Relaxed point defects in SiC (P63mc)

Each is one defect in a periodic cell, named by the atoms that it adds and removes. Nearby atoms may have rearranged, and its site needn't be the most stable one. Unless it was free, the lattice is the bulk crystal's, which may come from another functional.

One interstitial H atom (C72HSi72, charge +1), loosely relaxed in r2SCAN:
145
Lattice="9.237 0 0 4.6185 7.9995 0 0 0 20.1367" pbc="T T T"
Si 1.538 2.664 -0.001
Si 4.618 2.664 0
Si 7.697 2.664 -0.002
Si 3.078 5.331 0
Si 6.157 5.331 -0.001
Si 9.236 5.331 0
Si 4.617 7.998 -0.002
Si 7.697 7.997 0
Si 10.776 7.997 -0.001
C 0.005 0.002 1.889
C 3.084 0.001 1.89
C 6.162 0.002 1.89
C 1.545 2.669 1.889
C 4.624 2.668 1.89
C 7.702 2.669 1.889
C 3.084 5.336 1.89
C 6.162 5.335 1.889
C 9.241 5.336 1.89
Si 3.088 1.782 2.507
Si 6.166 1.782 2.508
Si 9.244 1.782 2.505
Si 4.626 4.449 2.508
Si 7.704 4.45 2.507
Si 10.784 4.45 2.507
Si 6.166 7.114 2.507
Si 9.245 7.115 2.511
Si 12.323 7.116 2.508
C 3.094 1.786 4.4
C 6.169 1.786 4.403
C 9.25 1.786 4.402
C 4.63 4.452 4.402
C 7.707 4.454 4.4
C 10.79 4.455 4.4
C 6.17 7.116 4.4
C 9.249 7.119 4.405
C 12.328 7.118 4.402
Si 1.561 0.895 5.009
Si 4.634 0.899 5.026
Si 7.709 0.898 5.016
Si 3.094 3.566 5.025
Si 6.172 3.567 5.024
Si 9.252 3.575 5.009
Si 4.634 6.231 5.024
Si 7.713 6.233 5.026
Si 10.792 6.233 5.026
C 1.572 0.896 6.914
C 4.641 0.902 6.93
C 7.724 0.908 6.927
C 3.095 3.568 6.926
C 6.175 3.572 6.926
C 9.256 3.586 6.914
C 4.639 6.234 6.926
C 7.717 6.237 6.929
C 10.796 6.239 6.93
Si 9.287 1.81 7.439
Si 3.1 1.789 7.541
Si 6.168 1.798 7.543
Si 4.631 4.454 7.547
Si 7.706 4.46 7.544
Si 10.795 4.46 7.541
Si 6.174 7.115 7.544
Si 12.336 7.112 7.543
Si 9.254 7.123 7.552
H 8.31 1.232 9.026
C 3.066 1.775 9.436
C 6.164 1.791 9.448
C 9.201 1.759 9.422
C 4.62 4.447 9.44
C 10.766 4.436 9.436
C 7.702 4.466 9.441
C 6.177 7.106 9.441
C 9.25 7.12 9.443
C 12.329 7.112 9.447
Si 6.159 0.002 10.087
Si 1.562 2.68 10.082
Si 4.609 2.671 10.078
Si 7.639 2.743 10.127
Si 3.077 5.323 10.078
Si 6.153 5.331 10.08
Si 9.239 5.345 10.08
Si 4.655 7.91 10.128
Si 7.708 7.996 10.08
C 10.756 2.654 11.949
C 4.61 2.662 11.961
C 7.689 2.67 11.978
C 6.152 5.329 11.963
C 9.233 5.332 11.961
C 12.308 5.327 11.961
C 4.618 7.989 11.979
C 7.695 7.996 11.961
C 10.775 7.998 11.965
Si 1.539 0.877 12.602
Si 4.612 0.883 12.598
Si 7.687 0.882 12.601
Si 3.069 3.548 12.592
Si 6.139 3.555 12.608
Si 9.228 3.559 12.602
Si 4.609 6.203 12.608
Si 7.691 6.217 12.597
Si 10.769 6.217 12.598
C 1.531 0.881 14.477
C 4.61 0.881 14.477
C 7.689 0.882 14.477
C 3.065 3.545 14.473
C 6.146 3.548 14.481
C 9.228 3.549 14.477
C 4.608 6.212 14.482
C 7.688 6.214 14.476
C 10.767 6.215 14.477
Si 3.068 1.767 15.114
Si 6.146 1.767 15.115
Si 9.226 1.768 15.113
Si 4.603 4.432 15.116
Si 7.686 4.436 15.114
Si 10.764 4.436 15.114
Si 6.148 7.1 15.114
Si 9.226 7.101 15.114
Si 12.303 7.101 15.115
C 3.067 1.766 17.002
C 6.146 1.766 17.002
C 9.225 1.766 17
C 4.604 4.431 17.002
C 7.685 4.432 17.001
C 10.764 4.432 17.002
C 6.145 7.099 17.001
C 9.224 7.099 17.001
C 12.303 7.099 17.002
Si 1.53 0.88 17.627
Si 4.609 0.88 17.627
Si 7.689 0.88 17.626
Si 3.069 3.546 17.629
Si 6.148 3.546 17.628
Si 9.228 3.546 17.627
Si 4.609 6.213 17.628
Si 7.688 6.213 17.627
Si 10.767 6.213 17.627
C 1.536 0.883 19.512
C 4.614 0.883 19.513
C 7.693 0.884 19.512
C 3.075 3.55 19.514
C 6.154 3.551 19.513
C 9.233 3.551 19.512
C 4.615 6.216 19.513
C 7.694 6.217 19.512
C 10.772 6.217 19.513

One interstitial H atom (C72HSi72, charge -1), loosely relaxed in r2SCAN:
145
Lattice="9.237 0 0 4.6185 7.9995 0 0 0 20.1367" pbc="T T T"
Si 3.069 0.064 0.033
Si 1.59 2.625 0.032
Si 4.551 2.626 0.029
Si 7.688 2.666 0.001
Si 6.154 5.324 0.002
Si 9.222 5.324 0.003
Si 13.841 7.99 -0.001
H 3.07 1.771 0.645
C 4.649 2.684 1.923
C 7.692 2.662 1.895
C 10.728 2.684 1.929
C 6.15 5.33 1.895
C 9.233 5.331 1.893
C 12.311 5.327 1.894
C 7.69 7.948 1.931
C 10.769 7.998 1.894
C 13.848 7.996 1.896
Si 3.073 1.775 2.427
Si 6.161 1.783 2.521
Si 9.227 1.781 2.523
Si 4.623 4.445 2.521
Si 7.694 4.443 2.511
Si 10.766 4.444 2.52
Si 6.156 7.101 2.522
Si 9.231 7.103 2.52
Si 12.312 7.109 2.514
C 3.079 1.78 4.382
C 6.162 1.777 4.415
C 9.234 1.777 4.417
C 7.698 4.446 4.407
C 4.618 4.451 4.415
C 10.777 4.451 4.413
C 6.154 7.111 4.416
C 9.241 7.111 4.413
C 12.315 7.112 4.411
Si 1.55 0.898 5.025
Si 4.613 0.899 5.024
Si 7.7 0.891 5.039
Si 3.082 3.55 5.024
Si 6.16 3.559 5.033
Si 9.241 3.559 5.034
Si 4.62 6.227 5.039
Si 7.701 6.227 5.034
Si 10.78 6.227 5.039
C 1.547 0.897 6.931
C 4.624 0.897 6.929
C 7.705 0.895 6.937
C 3.086 3.563 6.929
C 6.165 3.564 6.933
C 9.243 3.564 6.934
C 4.624 6.231 6.937
C 7.704 6.229 6.934
C 10.784 6.231 6.937
Si 3.083 1.783 7.55
Si 6.161 1.782 7.552
Si 9.242 1.782 7.553
Si 4.621 4.449 7.552
Si 7.701 4.45 7.554
Si 10.782 4.449 7.552
Si 6.162 7.118 7.553
Si 9.241 7.118 7.552
Si 12.32 7.116 7.557
C 3.08 1.781 9.444
C 6.159 1.781 9.443
C 9.239 1.781 9.445
C 4.619 4.447 9.444
C 7.699 4.447 9.445
C 10.778 4.447 9.443
C 6.159 7.114 9.445
C 9.238 7.114 9.443
C 12.317 7.114 9.447
Si 3.078 0.001 10.071
Si 6.156 0.001 10.071
Si 9.235 0.001 10.072
Si 4.616 2.667 10.071
Si 7.696 2.666 10.07
Si 10.775 2.667 10.072
Si 6.156 5.334 10.07
Si 9.236 5.334 10.071
Si 12.314 5.333 10.071
C 4.613 2.664 11.959
C 7.693 2.663 11.958
C 10.771 2.664 11.96
C 6.152 5.331 11.958
C 9.232 5.33 11.958
C 12.31 5.33 11.958
C 7.692 7.997 11.959
C 10.771 7.996 11.958
C 13.851 7.997 11.959
Si 1.531 0.883 12.59
Si 4.61 0.883 12.589
Si 7.689 0.883 12.588
Si 6.15 3.55 12.587
Si 3.071 3.55 12.59
Si 9.228 3.55 12.589
Si 4.609 6.216 12.588
Si 7.689 6.216 12.588
Si 10.769 6.216 12.588
C 1.528 0.88 14.473
C 4.607 0.88 14.472
C 7.686 0.88 14.47
C 3.068 3.547 14.472
C 6.148 3.548 14.469
C 9.224 3.547 14.471
C 4.607 6.213 14.471
C 7.686 6.212 14.47
C 10.764 6.213 14.471
Si 3.065 1.767 15.113
Si 6.145 1.769 15.109
Si 9.221 1.768 15.11
Si 4.607 4.433 15.109
Si 7.683 4.433 15.116
Si 10.76 4.433 15.11
Si 6.144 7.098 15.11
Si 9.221 7.098 15.109
Si 12.301 7.1 15.11
C 3.062 1.763 17
C 6.143 1.767 16.993
C 9.216 1.765 16.994
C 4.605 4.431 16.993
C 7.681 4.431 17.005
C 10.754 4.431 16.994
C 6.141 7.093 16.994
C 9.218 7.093 16.993
C 12.297 7.096 16.999
Si 1.517 0.873 17.626
Si 4.612 0.873 17.625
Si 7.681 0.879 17.631
Si 6.142 3.543 17.644
Si 9.223 3.541 17.645
Si 3.064 3.553 17.624
Si 4.605 6.208 17.631
Si 7.682 6.213 17.645
Si 10.759 6.208 17.632
C 1.491 0.86 19.486
C 4.644 0.86 19.483
C 7.686 0.879 19.514
C 6.133 3.539 19.525
C 9.241 3.533 19.525
C 3.068 3.589 19.482
C 4.607 6.212 19.515
C 7.683 6.234 19.524
C 10.762 6.211 19.517
Si 12.307 5.33 20.133
Si 10.771 7.991 20.133

One interstitial F atom (C72FSi72, charge +1), loosely relaxed in r2SCAN:
145
Lattice="9.237 0 0 4.6185 7.9995 0 0 0 20.1367" pbc="T T T"
Si 4.589 2.65 0.015
Si 10.76 2.65 0.01
Si 7.667 2.656 0.005
Si 6.131 5.313 0.017
Si 9.203 5.311 0.022
Si 12.29 5.316 0.016
Si 7.653 7.966 0.036
Si 13.817 7.968 0.021
Si 10.696 7.96 0.082
C 4.6 2.655 1.894
C 7.681 2.654 1.886
C 10.76 2.654 1.89
C 6.137 5.32 1.896
C 9.216 5.318 1.899
C 12.296 5.323 1.895
C 7.671 7.981 1.908
C 10.74 7.982 1.932
C 13.829 7.987 1.896
Si 3.064 1.768 2.527
Si 6.142 1.773 2.532
Si 9.223 1.77 2.523
Si 4.602 4.435 2.527
Si 7.68 4.433 2.528
Si 10.763 4.433 2.526
Si 6.136 7.099 2.534
Si 9.209 7.094 2.548
Si 12.298 7.099 2.537
C 3.074 1.776 4.406
C 6.155 1.78 4.409
C 9.232 1.777 4.404
C 4.614 4.443 4.407
C 7.692 4.442 4.408
C 10.772 4.442 4.406
C 6.15 7.108 4.411
C 9.227 7.106 4.419
C 12.311 7.109 4.412
Si 1.538 0.89 5.04
Si 4.618 0.892 5.04
Si 7.698 0.891 5.041
Si 3.079 3.557 5.038
Si 6.157 3.559 5.044
Si 9.236 3.557 5.04
Si 4.617 6.222 5.045
Si 7.693 6.221 5.047
Si 10.776 6.222 5.042
C 1.551 0.899 6.93
C 4.632 0.901 6.927
C 7.71 0.9 6.93
C 3.092 3.566 6.927
C 6.17 3.567 6.933
C 9.249 3.566 6.93
C 4.63 6.232 6.933
C 7.709 6.232 6.934
C 10.79 6.231 6.927
Si 3.091 1.787 7.549
Si 10.788 4.453 7.55
Si 9.252 7.121 7.547
Si 6.169 1.787 7.553
Si 9.248 1.787 7.553
Si 4.628 4.453 7.555
Si 7.708 4.453 7.555
Si 6.168 7.119 7.554
Si 12.326 7.119 7.553
C 3.098 1.788 9.434
C 6.176 1.792 9.441
C 9.254 1.789 9.441
C 4.635 4.456 9.443
C 7.714 4.458 9.443
C 10.794 4.458 9.435
C 6.175 7.121 9.441
C 9.262 7.126 9.43
C 12.333 7.122 9.44
Si 3.102 0.006 10.049
Si 0.014 0.009 10.061
Si 6.179 0.014 10.061
Si 1.559 2.678 10.052
Si 4.634 2.676 10.062
Si 7.713 2.678 10.063
Si 3.094 5.343 10.062
Si 6.172 5.343 10.067
Si 9.255 5.35 10.052
C 3.112 0.002 11.93
C 1.563 2.677 11.94
C 9.26 5.359 11.937
C 0.021 0.011 11.955
C 6.189 0.021 11.959
C 4.639 2.676 11.955
C 7.72 2.685 11.958
C 3.096 5.347 11.956
C 6.173 5.341 11.964
Si 1.58 0.886 12.532
Si 9.262 3.587 12.543
Si 4.639 0.895 12.566
Si 7.726 0.91 12.586
Si 3.097 3.565 12.568
Si 6.174 3.56 12.583
Si 4.631 6.232 12.58
Si 7.716 6.229 12.568
Si 10.796 6.242 12.569
C 1.61 0.874 14.401
C 9.277 3.607 14.42
C 4.643 0.887 14.459
C 7.756 0.932 14.518
C 3.099 3.566 14.466
C 6.172 3.554 14.488
C 4.625 6.234 14.483
C 7.711 6.22 14.466
C 10.798 6.261 14.464
Si 9.375 1.832 14.96
Si 3.106 1.78 15.071
Si 6.154 1.773 15.116
Si 7.718 4.438 15.088
Si 4.631 4.451 15.103
Si 10.81 4.487 15.075
Si 6.171 7.112 15.083
Si 9.239 7.113 15.093
Si 12.33 7.14 15.107
C 9.7 2.009 16.83
C 5.951 1.745 17.026
C 3.026 1.793 16.974
C 4.623 4.446 17.001
C 7.717 4.398 16.993
C 10.838 4.52 16.977
C 6.139 7.091 16.991
C 9.195 7.09 17.001
C 12.283 7.097 17.017
F 8.2 1.778 17.09
Si 4.482 0.86 17.645
Si 6.135 3.534 17.637
Si 3.088 3.569 17.622
Si 9.351 3.684 17.625
Si 4.603 6.215 17.639
Si 7.674 6.182 17.624
Si 10.742 6.215 17.637
Si 1.59 0.83 17.661
Si 7.236 0.66 17.813
C 1.496 0.862 19.524
C 4.556 0.86 19.533
C 3.055 3.54 19.506
C 6.13 3.534 19.516
C 9.223 3.528 19.497
C 4.589 6.202 19.517
C 7.665 6.194 19.514
C 10.738 6.204 19.526
C 7.616 0.843 19.577

One interstitial F atom (C152FSi152, charge -1), relaxed in r2SCAN:
305
Lattice="10.7765 7.9995 0 -1.5395 13.3324 0 3.079 0 20.1367" pbc="T T T"
Si -0.001 5.33 0
Si 3.08 5.332 0
Si 6.159 5.334 -0.001
Si 1.537 7.997 0
Si 4.617 8 -0.001
Si 10.775 7.998 0.001
Si 3.076 10.666 0
Si 6.155 10.666 -0.002
Si 4.618 13.332 -0.001
Si 7.696 13.331 -0.001
Si 3.08 15.999 -0.001
Si 6.157 15.997 -0.001
Si 9.235 15.995 -0.002
C 1.549 2.672 1.87
C 0.001 5.332 1.885
C 3.082 5.334 1.884
C 6.157 5.334 1.885
C 1.539 7.996 1.884
C 4.616 8.001 1.884
C 7.688 8.005 1.869
C 10.776 7.999 1.882
C -0.001 10.655 1.87
C 3.078 10.665 1.885
C 6.155 10.668 1.882
C 9.229 10.672 1.87
C 1.548 13.336 1.87
C 4.62 13.332 1.884
C 7.696 13.334 1.884
C 3.082 16 1.883
C 6.157 15.997 1.883
C 9.236 15.996 1.882
C 7.695 18.656 1.869
Si 1.543 4.444 2.512
Si 4.62 4.444 2.514
Si -0.001 7.11 2.514
Si 3.08 7.111 2.513
Si 6.157 7.115 2.512
Si 9.221 7.103 2.495
Si 1.537 9.774 2.512
Si 4.619 9.779 2.513
Si 7.698 9.779 2.513
Si 10.777 9.796 2.495
Si 0.015 12.434 2.495
Si 3.08 12.445 2.512
Si 6.159 12.444 2.513
Si 9.235 12.444 2.512
Si 1.541 15.11 2.513
Si 4.619 15.109 2.513
Si 7.697 15.111 2.512
Si 6.159 17.775 2.511
Si 9.236 17.776 2.513
C 9.163 7.069 4.337
C 10.778 9.865 4.337
C 0.075 12.401 4.337
C 4.621 4.447 4.4
C 1.551 4.458 4.399
C 0.001 7.109 4.4
C 3.08 7.112 4.4
C 6.142 7.115 4.398
C 1.546 9.762 4.399
C 4.617 9.779 4.4
C 7.693 9.783 4.395
C 3.096 12.443 4.399
C 6.161 12.446 4.399
C 9.231 12.459 4.398
C 1.548 15.114 4.396
C 4.62 15.108 4.399
C 7.696 15.113 4.399
C 6.149 17.764 4.398
C 9.236 17.771 4.395
Si 1.523 0.879 5.032
Si 3.083 3.552 5.031
Si 1.543 6.226 5.031
Si 4.615 6.225 5.031
Si 7.679 6.214 5.013
Si -0.005 8.89 5.031
Si 3.081 8.886 5.031
Si 6.162 8.895 5.031
Si 9.257 8.88 5.032
Si 1.558 11.544 5.014
Si 4.626 11.557 5.031
Si 7.7 11.553 5.03
Si 10.779 11.578 5.014
Si 3.078 14.223 5.03
Si 6.159 14.223 5.03
Si 9.234 14.227 5.031
Si 4.618 16.883 5.031
Si 7.7 16.892 5.03
Si 9.237 19.577 5.032
F 10.778 8.002 5.67
C 3.092 3.566 6.93
C 1.545 6.22 6.927
C 4.621 6.229 6.927
C 7.691 6.221 6.919
C 3.075 8.888 6.927
C 6.145 8.896 6.929
C 1.546 11.551 6.919
C 4.619 11.557 6.927
C 7.691 11.568 6.929
C 10.78 11.564 6.919
C 3.094 14.224 6.929
C 6.159 14.223 6.926
C 9.238 14.221 6.927
C 4.622 16.89 6.927
C 7.693 16.877 6.929
C 10.78 16.874 6.929
C 1.606 0.927 6.973
C 9.174 8.929 6.973
C 9.237 19.481 6.973
Si 1.544 4.441 7.548
Si 6.161 7.117 7.548
Si 1.535 9.777 7.548
Si 3.077 12.445 7.548
Si 9.239 12.442 7.548
Si 6.161 17.78 7.548
Si 3.111 1.796 7.577
Si 4.625 4.452 7.55
Si 3.08 7.112 7.551
Si 9.232 7.11 7.559
Si 4.611 9.78 7.55
Si 7.668 9.797 7.577
Si 10.779 9.785 7.559
Si 0.006 12.441 7.559
Si 6.155 12.448 7.551
Si 4.625 15.113 7.551
Si 7.698 15.106 7.551
Si 10.781 15.103 7.55
Si 9.237 17.742 7.577
C 1.544 4.443 9.441
C 4.626 4.449 9.443
C 3.08 7.111 9.442
C 6.158 7.115 9.442
C 1.536 9.775 9.441
C 4.612 9.781 9.443
C 3.078 12.446 9.441
C 6.154 12.446 9.443
C 9.236 12.442 9.441
C 4.624 15.114 9.443
C 7.699 15.105 9.443
C 10.777 15.102 9.443
C 6.161 17.777 9.441
C 3.097 1.788 9.463
C 9.233 7.11 9.452
C 7.681 9.788 9.464
C 10.777 9.782 9.452
C 9.237 17.757 9.464
C 10.781 20.441 9.452
Si 1.544 2.666 10.072
Si 4.628 2.673 10.079
Si 3.083 5.332 10.067
Si 6.164 5.337 10.068
Si 1.537 7.997 10.067
Si 4.617 8.003 10.067
Si 7.696 8.004 10.073
Si 10.777 8 10.068
Si 3.072 10.668 10.068
Si 6.147 10.671 10.08
Si 9.233 10.665 10.073
Si 1.541 13.336 10.073
Si 4.616 13.336 10.069
Si 7.696 13.329 10.069
Si 10.778 13.325 10.068
Si 6.162 16 10.069
Si 9.238 15.987 10.08
Si 7.7 18.663 10.073
Si 10.774 18.661 10.073
C 1.542 2.668 11.962
C 4.626 2.671 11.967
C 3.081 5.333 11.958
C 6.161 5.336 11.959
C 1.538 7.995 11.958
C 4.616 8 11.958
C 7.693 8.001 11.963
C 10.775 7.999 11.96
C 3.074 10.666 11.959
C 6.148 10.669 11.967
C 9.233 10.666 11.962
C 1.541 13.334 11.962
C 4.616 13.334 11.96
C 7.695 13.329 11.96
C 10.777 13.327 11.959
C 6.161 15.998 11.96
C 9.237 15.988 11.967
C 7.697 18.662 11.962
C 10.775 18.661 11.962
Si 3.081 3.555 12.587
Si 6.163 3.558 12.588
Si 1.539 6.217 12.584
Si 4.62 6.222 12.584
Si 7.7 6.223 12.587
Si 3.075 8.888 12.584
Si 6.154 8.889 12.587
Si 9.235 8.887 12.585
Si 12.315 8.888 12.584
Si 1.535 11.555 12.586
Si 4.61 11.557 12.589
Si 7.693 11.552 12.588
Si 10.775 11.55 12.586
Si 3.078 14.224 12.588
Si 6.157 14.22 12.586
Si 9.236 14.213 12.588
Si 7.699 16.885 12.588
Si 10.775 16.883 12.587
Si 9.236 19.553 12.585
C 3.08 3.555 14.473
C 6.16 3.556 14.475
C 1.539 6.218 14.471
C 4.618 6.221 14.472
C 7.696 6.221 14.474
C 3.076 8.885 14.471
C 6.153 8.888 14.474
C 9.233 8.887 14.472
C 12.314 8.887 14.471
C 1.537 11.552 14.473
C 4.613 11.554 14.475
C 7.693 11.553 14.475
C 10.775 11.552 14.473
C 3.079 14.222 14.474
C 6.156 14.22 14.473
C 9.235 14.215 14.475
C 7.698 16.885 14.475
C 10.775 16.882 14.473
C 9.236 19.552 14.472
Si 3.077 1.776 15.104
Si 4.619 4.443 15.105
Si 7.699 4.444 15.106
Si 3.077 7.107 15.104
Si 6.157 7.109 15.106
Si 9.236 7.109 15.104
Si 1.536 9.774 15.104
Si 4.613 9.776 15.106
Si 7.694 9.775 15.105
Si 10.774 9.774 15.103
Si 3.074 12.443 15.106
Si 6.154 12.442 15.106
Si 9.234 12.438 15.106
Si 12.314 12.44 15.104
Si 4.618 15.11 15.106
Si 7.697 15.107 15.106
Si 10.775 15.104 15.105
Si 9.237 17.774 15.105
Si 10.774 20.442 15.103
C 3.077 1.776 16.995
C 4.618 4.442 16.996
C 7.698 4.443 16.997
C 3.077 7.106 16.995
C 6.156 7.109 16.998
C 9.235 7.109 16.995
C 1.537 9.772 16.994
C 4.614 9.774 16.997
C 7.692 9.775 16.996
C 10.773 9.775 16.994
C 3.076 12.442 16.996
C 6.154 12.442 16.997
C 9.233 12.44 16.996
C 12.314 12.44 16.995
C 4.618 15.109 16.996
C 7.696 15.108 16.996
C 10.775 15.104 16.996
C 9.236 17.773 16.995
C 10.774 20.441 16.994
Si 3.078 3.553 17.622
Si 6.159 3.554 17.622
Si 4.617 6.219 17.624
Si 7.696 6.221 17.623
Si 10.775 6.22 17.621
Si 3.076 8.884 17.621
Si 6.154 8.887 17.624
Si 9.233 8.888 17.62
Si 12.314 8.886 17.62
Si 1.536 11.552 17.621
Si 4.615 11.553 17.623
Si 7.693 11.553 17.623
Si 10.773 11.552 17.62
Si 3.077 14.22 17.622
Si 6.157 14.22 17.622
Si 9.235 14.218 17.623
Si 12.314 14.217 17.622
Si 7.697 16.886 17.623
Si 10.775 16.882 17.621
C 3.078 3.554 19.504
C 6.16 3.556 19.504
C 4.618 6.219 19.508
C 7.697 6.222 19.508
C 10.774 6.221 19.503
C 3.077 8.882 19.503
C 6.155 8.887 19.508
C 9.232 8.889 19.502
C 12.314 8.888 19.502
C 4.616 11.553 19.505
C 7.694 11.554 19.507
C 10.772 11.555 19.502
C 3.078 14.22 19.503
C 6.16 14.221 19.503
C 9.236 14.219 19.507
C 12.315 14.217 19.507
C 7.698 16.888 19.507
C 10.775 16.882 19.502
C 12.314 19.551 19.502
Si 4.622 2.667 20.131
Si 10.772 8.002 20.129
Si 3.076 10.66 20.131
Si 12.311 10.666 20.13
Si 4.62 13.334 20.131
Si 10.775 18.66 20.13
